Relaxed crystal structures

Sr3Mg4Zn2N6 (P-3m1), relaxed in r2SCAN:
{"group": "P-3m1", "cell": {"a": 3.585, "c": 18.901}, "sites": [["Sr", "1a", 0, 0, 0], ["Sr", "2c", 0, 0, 0.3372], ["Mg", "2d", "1/3", "2/3", 0.2127], ["Mg", "2d", "1/3", "2/3", 0.8756], ["Zn", "2d", "1/3", "2/3", 0.5414], ["N", "2d", "1/3", "2/3", 0.0945], ["N", "2d", "1/3", "2/3", 0.7574], ["N", "2d", "1/3", "2/3", 0.4273]]}

Mg2HfZrN4 (Imma), relaxed in r2SCAN:
{"group": "Imma", "cell": {"a": 6.349, "b": 6.371, "c": 8.994}, "sites": [["Zr", "4a", 0, 0, 0], ["Hf", "4c", 0.25, 0.25, 0.25], ["Mg", "4b", 0, 0, 0.5], ["Mg", "4d", 0.25, 0.25, 0.75], ["N", "8h", 0, 0.0097, 0.2466], ["N", "8i", 0.2427, 0.25, 0.0051]]}
